Relaxed structures from a DFT study of the asymmetric 65° grain boundary (5 -2 11)/(-6 -1 9) in D022 Al3Ti

They can include metastable forms and reference structures, such as a clean host or a free molecule. Learned potentials proposed many of the starting structures, and made any amorphous part.

A form of the boundary (189 Al and 63 Ti atoms), relaxed in r2SCAN:
252
Lattice="7.4091 0 -0.0081 1.9743 16.111 0 0.8283 1.2281 33.5999" pbc="T T T"
Al 0 0 0
Al 7.655 13.828 0.074
Ti 5.92 11.542 0.19
Al 4.208 9.252 0.368
Al 2.47 6.958 0.553
Al 0.758 4.671 0.742
Al 4.688 0.11 0.933
Ti 6.42 2.39 0.855
Al 4.937 13.947 0.984
Al 3.203 11.647 1.095
Ti 1.486 9.354 1.27
Al 7.152 7.063 1.45
Al 5.437 4.773 1.65
Al 3.689 2.494 1.768
Ti 1.969 0.221 1.851
Al 2.222 14.047 1.907
Al 7.909 11.755 2.007
Al 6.199 9.459 2.208
Ti 4.448 7.157 2.377
Al 2.732 4.885 2.605
Al 0.97 2.604 2.698
Al 6.656 0.329 2.772
Ti 6.913 14.157 2.816
Al 5.188 11.859 2.898
Al 3.492 9.554 3.096
Al 1.714 7.269 3.275
Ti 7.414 4.995 3.518
Al 5.633 2.706 3.617
Al 3.946 0.435 3.738
Al 4.201 14.273 3.732
Ti 2.497 11.948 3.8
Al 8.191 9.674 4.048
Al 6.396 7.379 4.195
Al 4.727 5.082 4.474
Ti 2.892 2.802 4.558
Al 8.925 14.398 4.633
Al 1.201 0.542 4.662
Al 7.192 12.076 4.679
Ti 5.527 9.789 5.012
Al 3.648 7.464 5.062
Al 7.512 2.898 5.456
Al 1.947 5.18 5.486
Al 4.498 12.198 5.562
Al 6.212 14.472 5.56
Ti 5.913 0.631 5.737
Al 2.841 9.88 5.829
Ti 8.322 7.569 5.955
Al 4.76 2.99 6.401
Al 1.788 12.282 6.365
Al 3.108 0.762 6.521
Ti 3.515 14.559 6.505
Al 6.788 5.309 6.552
Al 5.552 7.692 6.843
Al 7.779 9.974 7.069
Al 1.901 3.161 7.304
Ti 6.48 12.292 7.273
Ti 4.01 5.417 7.375
Al 8.322 14.561 7.366
Al 2.771 7.883 7.733
Al 0.471 0.765 7.967
Al 5.236 10.06 8.003
Al 3.843 12.448 8.152
Al 5.847 14.77 8.197
Ti 6.497 3.112 8.264
Al 7.426 7.814 8.626
Ti 1.6 5.52 8.692
Al 8.519 12.398 8.938
Al 5.166 0.857 9.099
Al 3.7 3.308 9.188
Al 2.748 10.162 9.192
Al 3.592 14.85 9.365
Al 6.23 5.561 9.534
Ti 4.651 7.871 9.526
Al 5.794 12.461 9.844
Ti 7.461 10.213 10.032
Al 0.853 3.298 10.107
Al 8.582 14.759 10.239
Al 1.913 7.939 10.445
Al 2.501 1.107 10.517
Al 3.649 5.646 10.574
Ti 3.061 12.508 10.741
Al 4.799 10.285 10.985
Ti 6.012 14.945 11.025
Al 5.491 3.41 11.066
Ti 7.116 1.131 11.302
Al 6.588 8.028 11.308
Al 8.281 5.749 11.576
Al 7.763 12.651 11.6
Al 2.079 10.369 11.922
Ti 2.701 3.514 11.98
Al 3.33 15.025 12.002
Al 3.859 8.127 12.239
Al 4.398 1.28 12.373
Ti 5.586 5.872 12.526
Al 5.066 12.793 12.46
Al 6.777 10.495 12.816
Al 7.365 3.616 12.916
Al 8.012 15.18 12.898
Ti 8.533 8.225 13.151
Al 1.647 1.369 13.298
Al 2.859 5.967 13.441
Al 2.348 12.892 13.366
Ti 4.083 10.615 13.726
Al 4.622 3.721 13.838
Al 5.335 15.257 13.807
Al 5.827 8.338 14.069
Al 6.341 1.479 14.267
Ti 7.051 12.988 14.267
Al 7.555 6.072 14.394
Al 8.776 10.719 14.637
Ti 2.613 15.354 14.731
Al 1.896 3.82 14.769
Al 3.107 8.449 14.971
Ti 3.616 1.584 15.182
Al 4.346 13.102 15.166
Al 4.833 6.179 15.307
Al 6.068 10.831 15.548
Al 7.308 15.452 15.645
Ti 6.575 3.928 15.687
Al 7.8 8.559 15.888
Al 0.895 1.682 16.105
Al 9.037 13.205 16.078
Ti 2.125 6.295 16.227
Al 3.357 10.945 16.455
Al 3.857 4.036 16.608
Al 4.592 15.562 16.564
Ti 5.087 8.672 16.8
Al 5.583 1.781 17.036
Al 6.317 13.308 16.993
Al 6.818 6.399 17.146
Ti 8.05 11.049 17.374
Al 1.138 4.138 17.523
Al 9.279 15.661 17.496
Al 2.375 8.785 17.712
Ti 3.6 13.416 17.913
Al 2.867 1.891 17.956
Al 4.107 6.513 18.053
Al 5.342 11.165 18.294
Al 5.829 4.242 18.435
Ti 6.559 15.76 18.419
Al 7.068 8.894 18.629
Al 8.279 13.523 18.832
Ti 7.562 1.99 18.869
Al 1.399 6.625 18.964
Al 2.62 11.272 19.206
Ti 3.123 4.356 19.334
Al 3.833 15.864 19.334
Al 4.348 9.006 19.532
Al 4.84 2.087 19.793
Al 5.552 13.623 19.763
Ti 6.092 6.729 19.875
Al 7.826 4.451 20.235
Al 7.316 11.377 20.16
Al 8.527 15.975 20.303
Ti 1.642 9.119 20.45
Al 2.163 2.164 20.703
Al 2.81 13.728 20.685
Al 3.398 6.848 20.784
Al 5.109 4.55 21.141
Ti 4.589 11.472 21.074
Al 5.776 16.064 21.227
Al 6.316 9.216 21.362
Al 6.845 2.318 21.599
Ti 7.474 13.83 21.62
Al 8.096 6.974 21.678
Al 2.412 4.693 22.001
Al 1.893 11.595 22.025
Al 3.587 9.315 22.293
Ti 3.059 16.213 22.298
Al 4.684 13.934 22.535
Ti 4.162 2.398 22.575
Al 5.376 7.059 22.616
Ti 7.114 4.836 22.859
Al 6.526 11.698 23.027
Al 7.674 16.237 23.083
Al 8.262 9.405 23.155
Al 1.593 2.584 23.362
Al 9.322 14.046 23.493
Ti 2.713 7.131 23.568
Al 4.381 4.883 23.756
Ti 5.524 9.473 24.074
Al 3.945 11.783 24.067
Al 6.583 2.493 24.235
Al 7.427 7.182 24.409
Al 6.475 14.036 24.412
Al 5.009 16.487 24.502
Al 1.656 4.946 24.662
Ti 8.575 11.823 24.909
Al 2.748 9.53 24.975
Ti 3.678 14.232 25.337
Al 4.328 2.574 25.403
Al 6.332 4.895 25.449
Al 4.938 7.284 25.598
Al 9.704 16.578 25.633
Al 7.404 9.461 25.867
Al 1.853 2.782 26.235
Ti 6.165 11.927 26.226
Ti 3.695 5.051 26.328
Al 8.274 14.182 26.297
Al 2.396 7.369 26.532
Al 4.623 9.651 26.758
Al 3.387 12.034 27.048
Ti 6.659 2.784 27.096
Al 7.066 16.582 27.08
Al 8.387 5.061 27.235
Al 5.415 14.353 27.2
Ti 1.852 9.774 27.645
Al 7.334 7.464 27.771
Ti 4.262 16.712 27.864
Al 3.963 2.871 28.041
Al 5.677 5.145 28.038
Al 8.228 12.163 28.114
Al 2.663 14.446 28.144
Al 6.527 9.88 28.539
Ti 4.648 7.555 28.589
Al 2.983 5.268 28.922
Al 8.973 16.801 28.939
Al 1.25 2.945 28.968
Ti 7.283 14.541 29.043
Al 5.448 12.261 29.127
Al 3.779 9.964 29.406
Al 1.984 7.669 29.553
Ti 7.678 5.396 29.801
Al 5.974 3.07 29.868
Al 6.229 16.908 29.863
Al 4.542 14.637 29.983
Ti 2.76 12.349 30.082
Al 8.461 10.074 30.325
Al 6.683 7.789 30.505
Al 4.987 5.485 30.702
Ti 3.262 3.187 30.785
Al 3.519 17.014 30.829
Al 9.205 14.74 30.902
Al 7.443 12.458 30.996
Ti 5.726 10.187 31.224
Al 3.975 7.884 31.393
Al 2.266 5.588 31.594
Al 7.953 3.296 31.693
Ti 8.206 17.123 31.75
Al 6.486 14.849 31.833
Al 4.738 12.571 31.951
Al 3.023 10.28 32.151
Ti 8.689 7.99 32.331
Al 6.972 5.697 32.506
Al 5.238 3.397 32.617
Ti 3.755 14.953 32.746
Al 5.486 17.234 32.668
Al 9.417 12.673 32.858
Al 7.704 10.386 33.048
Al 5.967 8.092 33.232
Ti 4.254 5.802 33.41
Al 2.52 3.516 33.527

A form of the boundary (183 Al and 61 Ti atoms), relaxed in r2SCAN:
244
Lattice="7.4091 0 -0.0012 1.9743 16.111 -0.0042 -1.9003 3.0995 32.6264" pbc="T T T"
Al 4.692 8.056 0
Al 2.97 5.765 0.195
Ti 1.241 3.481 0.344
Al 6.913 1.204 0.441
Al 7.158 15.034 0.476
Al 5.426 12.732 0.572
Ti 3.702 10.449 0.721
Al 1.972 8.162 0.901
Al 7.678 5.866 1.124
Al 5.922 3.596 1.264
Ti 4.196 1.317 1.364
Al 4.442 15.133 1.403
Al 2.716 12.842 1.478
Al 8.419 10.557 1.656
Ti 6.677 8.252 1.818
Al 4.946 5.987 2.065
Al 3.184 3.704 2.188
Al 1.474 1.416 2.275
Ti 1.724 15.248 2.304
Al 7.401 12.945 2.366
Al 5.71 10.647 2.563
Al 3.944 8.375 2.715
Al 0.444 3.791 3.102
Ti 2.274 6.095 3.068
Al 6.173 1.526 3.239
Al 6.415 15.362 3.227
Ti 4.701 13.041 3.281
Al 3.008 10.769 3.521
Al 1.232 8.488 3.63
Al 6.96 6.184 3.868
Ti 5.098 3.876 4.013
Al 1.981 13.16 4.126
Al 3.738 15.494 4.128
Al 3.418 1.619 4.172
Al 5.897 8.601 4.454
Ti 7.761 10.861 4.514
Al 2.306 3.97 4.938
Al 6.712 13.28 5.005
Al 8.426 15.548 5.036
Al 4.462 6.285 5.184
Ti 0.71 1.728 5.271
Al 5.07 10.939 5.306
Ti 3.159 8.643 5.392
Al 3.987 13.338 5.829
Al 6.917 4.18 5.88
Al 5.327 1.845 6.004
Ti 5.715 15.581 6.054
Al 1.89 6.352 6.15
Al 7.876 8.707 6.281
Al 2.709 11.026 6.678
Ti 1.278 13.319 6.723
Al 4.051 4.144 6.836
Al 3.116 15.648 6.856
Al 5.119 8.756 7.12
Al 6.782 6.428 7.45
Al 2.727 1.788 7.574
Al 7.563 11.008 7.575
Al 6.094 13.356 7.614
Al 8.075 15.84 7.647
Ti 1.299 4.144 7.756
Al 2.348 8.732 8.079
Ti 4.051 6.481 8.28
Ti 3.441 13.465 8.401
Al 0.051 1.856 8.663
Al 5.906 4.202 8.732
Al 5.029 11.103 8.665
Al 5.874 15.747 8.868
Ti 6.972 8.78 9.013
Al 1.35 6.531 9.268
Al 8.115 13.343 9.318
Al 3.148 4.255 9.594
Ti 2.415 11.129 9.559
Al 3.523 15.777 9.77
Al 4.262 8.872 9.923
Al 4.799 2.01 10.068
Al 6.018 6.599 10.221
Ti 5.444 13.44 10.264
Al 7.129 11.191 10.481
Ti 8.366 15.845 10.469
Al 0.383 4.343 10.559
Ti 2.046 2.079 10.836
Al 1.524 8.963 10.813
Al 3.28 6.692 11.149
Al 2.723 13.577 11.074
Al 4.444 11.285 11.411
Ti 5.031 4.443 11.498
Al 5.69 15.961 11.519
Al 6.21 9.049 11.756
Al 6.741 2.21 11.876
Al 7.439 13.711 11.958
Ti 0.56 6.807 12.079
Al 1.726 11.425 12.317
Al 2.295 4.542 12.424
Al 2.948 16.114 12.408
Ti 3.482 9.155 12.664
Al 3.991 2.302 12.824
Al 4.709 13.818 12.879
Al 5.234 6.898 12.999
Ti 6.432 11.543 13.228
Al 7.691 16.186 13.312
Al 6.974 4.649 13.357
Al 0.773 9.269 13.579
Al 1.281 2.407 13.778
Ti 2.007 13.914 13.756
Al 2.51 7.003 13.927
Al 3.721 11.642 14.139
Ti 4.972 16.285 14.244
Al 4.243 4.746 14.285
Al 5.463 9.382 14.49
Ti 5.97 2.514 14.694
Al 6.709 14.033 14.67
Al 7.201 7.111 14.839
Al 1.017 11.762 15.047
Ti 1.519 4.856 15.21
Al 2.253 16.381 15.152
Al 2.746 9.487 15.402
Al 3.249 2.613 15.622
Al 3.983 14.135 15.58
Ti 4.483 7.224 15.749
Al 5.709 11.875 15.954
Al 6.208 4.964 16.125
Al 6.952 16.492 16.075
Ti 7.443 9.601 16.312
Al 1.27 14.238 16.502
Al 0.526 2.711 16.552
Al 1.768 7.327 16.673
Ti 2.995 11.978 16.877
Al 3.494 5.068 17.047
Al 4.228 16.589 17.005
Al 4.731 9.715 17.225
Ti 5.959 14.347 17.417
Al 5.225 2.822 17.475
Al 6.461 7.441 17.58
Al 0.277 12.091 17.788
Ti 1.507 16.689 17.933
Al 0.768 5.17 17.956
Al 2.015 9.821 18.137
Al 3.235 14.457 18.342
Ti 2.505 2.917 18.383
Al 3.757 7.56 18.488
Al 4.968 12.199 18.7
Al 6.197 16.796 18.849
Ti 5.47 5.288 18.871
Al 6.704 9.934 19.048
Al -0.213 3.016 19.315
Al 0.504 14.554 19.27
Ti 1.045 7.66 19.399
Al 2.243 12.305 19.628
Al 2.768 5.384 19.748
Al 3.487 16.9 19.802
Ti 3.996 10.048 19.963
Al 4.53 3.089 20.219
Al 5.182 14.661 20.203
Al 5.752 7.778 20.31
Ti 6.917 12.395 20.548
Al 0.038 5.491 20.669
Al 0.737 16.993 20.751
Al 1.267 10.154 20.87
Al 1.788 3.242 21.108
Ti 2.447 14.759 21.129
Al 3.033 7.917 21.216
Al 4.197 12.511 21.478
Al 4.755 5.626 21.552
Al 5.954 10.24 21.814
Ti 5.432 17.124 21.791
Al 0.349 8.011 22.146
Al 7.095 14.86 22.068
Ti -0.888 3.358 22.158
Ti 2.034 5.762 22.363
Al 1.46 12.604 22.406
Al 2.679 17.192 22.559
Al 3.216 10.331 22.704
Al 3.955 3.426 22.857
Al 4.33 14.947 23.033
Ti 5.062 8.074 23.068
Al -0.637 5.86 23.309
Al 6.128 12.672 23.359
Ti 0.506 10.422 23.614
Al 1.604 3.456 23.759
Al 1.572 15.001 23.895
Al 2.448 8.099 23.962
Al 7.427 17.346 23.964
Ti 4.037 5.738 24.225
Ti 3.427 12.722 24.347
Al 5.129 10.471 24.547
Ti 6.179 15.058 24.871
Al -0.598 3.362 24.98
Al 1.384 5.846 25.013
Al -0.085 8.195 25.052
Al 4.751 17.415 25.053
Al 0.696 12.775 25.177
Al 2.359 10.447 25.507
Al 4.362 3.554 25.77
Al 3.427 15.059 25.791
Ti 6.199 5.884 25.904
Al 4.768 8.177 25.948
Al -0.398 10.496 26.346
Al 5.587 12.851 26.477
Ti 1.763 3.621 26.572
Al 2.15 17.357 26.623
Al 0.561 15.023 26.746
Al 3.491 5.864 26.798
Ti 4.319 10.559 27.235
Al 2.407 8.264 27.321
Al 3.015 12.918 27.443
Ti 6.768 17.475 27.355
Al -0.948 3.655 27.591
Al 0.766 5.923 27.622
Al 5.172 15.233 27.688
Ti -0.283 8.341 28.112
Al 1.581 10.602 28.172
Al 3.74 3.708 28.499
Al 5.497 6.042 28.5
Al 4.06 17.584 28.454
Ti 2.38 15.327 28.614
Al 0.518 13.019 28.759
Al 6.245 10.715 28.997
Al 4.469 8.434 29.106
Ti 2.776 6.162 29.346
Al 1.063 3.841 29.4
Al 1.305 17.676 29.388
Al 7.034 15.412 29.524
Ti 5.203 13.108 29.559
Al 3.534 10.828 29.912
Al 1.767 8.555 30.064
Ti 5.754 3.955 30.323
Al 0.077 6.257 30.261
Al 4.294 15.498 30.439
Al 6.004 17.786 30.351
Al 2.532 13.216 30.562
Ti 0.801 10.95 30.809
Al -0.941 8.646 30.971
Al 4.762 6.361 31.149
Al 3.036 4.069 31.224
Ti 3.282 17.885 31.263
Al 1.556 15.607 31.363
Al -0.2 13.337 31.503
Al 5.506 11.04 31.725
Ti 3.776 8.754 31.906
Al 2.052 6.471 32.055
Al 0.32 4.169 32.151
Al 0.565 17.999 32.186
Ti 6.236 15.722 32.283
Al 4.507 13.437 32.432

A form of the boundary (171 Al and 57 Ti atoms), relaxed in r2SCAN:
228
Lattice="7.4091 0 -0.0082 1.9743 16.111 0.0001 -0.1828 3.738 30.4616" pbc="T T T"
Ti 4.692 8.056 0
Al 2.986 5.781 0.061
Al 1.261 3.492 0.191
Al 6.945 1.199 0.383
Ti 7.149 15.014 0.552
Al 5.407 12.725 0.73
Al 1.971 8.164 0.918
Al 3.674 10.433 0.864
Ti 7.678 5.886 0.973
Al 5.949 3.6 1.091
Al 4.223 1.3 1.277
Al 4.425 15.118 1.452
Ti 2.681 12.832 1.635
Al 8.357 10.543 1.787
Al 4.963 6.002 1.898
Al 6.673 8.273 1.886
Ti 3.252 3.695 1.989
Al 1.531 1.411 2.214
Al 9.125 15.224 2.376
Al 7.377 12.927 2.572
Ti 5.625 10.654 2.716
Al 2.278 6.133 2.799
Al 3.921 8.401 2.819
Al 0.545 3.81 2.895
Ti 6.23 1.519 3.115
Al 6.39 15.324 3.265
Al 4.64 13.034 3.491
Al 2.86 10.753 3.64
Al 6.962 6.201 3.714
Al 5.238 3.927 3.797
Ti 1.213 8.498 3.878
Al 3.563 1.616 4.038
Ti 3.683 15.426 4.193
Al 1.915 13.162 4.427
Al 2.554 3.996 4.634
Al 5.863 8.612 4.629
Al 7.51 10.869 4.591
Ti 4.279 6.353 4.676
Al 0.833 1.715 5.013
Al 8.324 15.551 5.08
Ti 6.627 13.274 5.424
Ti 7.247 4.083 5.519
Al 1.692 6.367 5.486
Al 4.729 11.008 5.455
Al 5.681 1.874 6.001
Al 3.182 8.729 6.027
Al 5.593 15.64 6.016
Al 3.861 13.421 6.264
Al 4.541 4.263 6.392
Al 6.663 6.612 6.359
Ti 1.915 11.13 6.426
Ti 2.965 2.002 6.823
Al 2.793 15.883 6.851
Al 1.822 4.42 7.214
Al 7.935 8.868 7.169
Al 6.553 11.275 7.335
Al 4.404 6.838 7.516
Al 8.766 13.572 7.599
Ti 7.457 15.914 7.761
Ti 0.618 2.185 8.111
Al 6.505 4.509 8.062
Al 3.656 11.52 8.291
Al 1.941 6.766 8.405
Al 6.123 13.695 8.503
Al 5.236 9.236 8.684
Al 4.713 16.127 8.654
Al 5.311 2.273 8.923
Ti 3.797 4.571 8.934
Ti 6.758 6.963 9.21
Al 8.256 11.496 9.261
Ti 2.442 9.26 9.458
Al 1.904 16.129 9.521
Al 1.071 4.682 9.807
Al 3.605 13.906 9.787
Al 2.763 2.366 9.934
Al 4.078 7.064 10.166
Ti 5.452 11.623 10.191
Al 6.6 16.263 10.441
Al 5.785 4.824 10.645
Al 7.125 9.395 10.553
Ti 8.261 13.967 10.624
Al 7.436 2.508 10.92
Al 1.349 7.202 11.072
Al 2.691 11.739 11.099
Ti 3.835 16.35 11.321
Al 3.074 4.915 11.533
Al 4.366 9.503 11.476
Al 5.574 14.092 11.62
Ti 4.772 2.63 11.841
Al 6.076 7.28 11.984
Al 7.347 11.853 12.022
Al 8.539 16.471 12.245
Ti 0.366 5.009 12.435
Al 1.651 9.614 12.453
Al 2.849 14.193 12.557
Al 2.066 2.731 12.741
Ti 3.356 7.381 12.902
Al 4.609 11.955 12.959
Al 5.806 16.577 13.134
Al 5.078 5.122 13.333
Ti 6.329 9.724 13.365
Al 7.535 14.304 13.477
Al 6.786 2.842 13.684
Al 0.638 7.481 13.816
Ti 1.874 12.057 13.873
Al 3.102 16.685 14.054
Al 2.358 5.227 14.23
Al 3.605 9.822 14.293
Ti 4.825 14.416 14.409
Al 4.068 2.949 14.575
Al 5.328 7.596 14.74
Al 6.564 12.164 14.803
Ti 7.793 16.79 14.953
Al 7.06 5.334 15.147
Al 8.288 9.927 15.222
Al 2.107 14.52 15.313
Ti 1.374 3.063 15.508
Al 2.603 7.689 15.658
Al 3.839 12.258 15.721
Al 5.099 16.904 15.886
Ti 4.342 5.437 16.052
Al 5.562 10.031 16.167
Al 6.809 14.626 16.23
Al 6.065 3.169 16.407
Ti 7.293 7.796 16.588
Al 8.529 12.373 16.645
Al 2.381 17.011 16.777
Al 1.631 5.549 16.983
Ti 2.838 10.13 17.095
Al 4.088 14.732 17.128
Al 3.36 3.276 17.327
Al 4.557 7.898 17.502
Ti 5.81 12.472 17.559
Al 7.101 17.122 17.72
Al 6.318 5.66 17.904
Al 7.516 10.239 18.008
Ti 8.801 14.844 18.026
Al 0.628 3.383 18.216
Al 1.819 8 18.439
Al 3.091 12.573 18.477
Ti 4.395 17.223 18.62
Al 3.593 5.761 18.841
Al 6.092 14.939 18.927
Al 4.8 10.35 18.984
Ti 5.332 3.503 19.14
Al 6.476 8.115 19.361
Al 7.817 12.651 19.389
Al 1.731 17.346 19.541
Ti 0.906 5.886 19.837
Al 3.382 15.03 19.816
Al 2.042 10.459 19.908
Al 2.567 3.591 20.02
Ti 3.715 8.23 20.27
Al 5.089 12.79 20.295
Al 6.404 17.487 20.527
Al 5.561 5.947 20.674
Al 8.096 15.171 20.654
Al 7.263 3.725 20.94
Ti 6.724 10.593 21.003
Al 0.91 8.357 21.2
Ti 2.409 12.891 21.251
Ti 5.369 15.283 21.527
Al 3.856 17.58 21.538
Al 4.454 3.726 21.806
Al 3.931 10.618 21.777
Al 3.044 6.159 21.958
Al 7.226 13.087 22.056
Al 5.511 8.334 22.17
Ti 8.549 17.669 22.35
Al 2.662 15.344 22.399
Ti 1.709 3.939 22.7
Al 0.401 6.281 22.862
Al 4.762 13.016 22.945
Al 2.614 8.578 23.126
Al 7.345 15.434 23.247
Al 1.232 10.986 23.292
Al 6.374 3.97 23.61
Ti 6.202 17.852 23.638
Ti 7.252 8.723 24.034
Al 2.503 13.241 24.102
Al 4.626 15.591 24.069
Al 5.306 6.433 24.196
Al 3.573 4.213 24.445
Al 5.984 11.124 24.434
Al 3.486 17.979 24.46
Ti 1.92 15.77 24.942
Ti 2.54 6.58 25.037
Al 4.438 8.846 25.006
Al 7.475 13.486 24.975
Al 0.843 4.302 25.381
Al 8.334 18.138 25.447
Al 3.304 11.241 25.832
Ti 4.887 13.501 25.785
Al 6.612 15.857 25.827
Al 1.657 8.984 25.87
Al 7.252 6.691 26.034
Ti 5.484 4.427 26.268
Al 5.604 18.238 26.423
Ti 7.954 11.356 26.583
Al 2.205 13.652 26.746
Al 3.928 15.927 26.664
Al 6.307 9.101 26.821
Al 4.526 6.819 26.969
Al 2.777 4.53 27.196
Ti 2.937 18.334 27.346
Al 5.246 11.453 27.642
Al 8.622 16.044 27.566
Ti 3.542 9.199 27.745
Al 6.888 13.72 27.662
Al 1.79 6.926 27.889
Al 0.042 4.629 28.085
Al 7.635 18.443 28.247
Ti 5.914 16.158 28.472
Al 2.494 11.581 28.575
Al 4.204 13.851 28.563
Al 0.809 9.31 28.674
Ti 6.486 7.022 28.826
Al 4.742 4.735 29.009
Al 4.943 18.553 29.183
Al 3.218 16.253 29.37
Al 7.196 11.69 29.543
Ti 1.489 13.968 29.488
Al 5.492 9.42 29.597
Al 3.76 7.128 29.731
Ti 2.018 4.839 29.909
Al 2.222 18.655 30.078
Al 7.905 16.361 30.27
Al 6.181 14.072 30.4
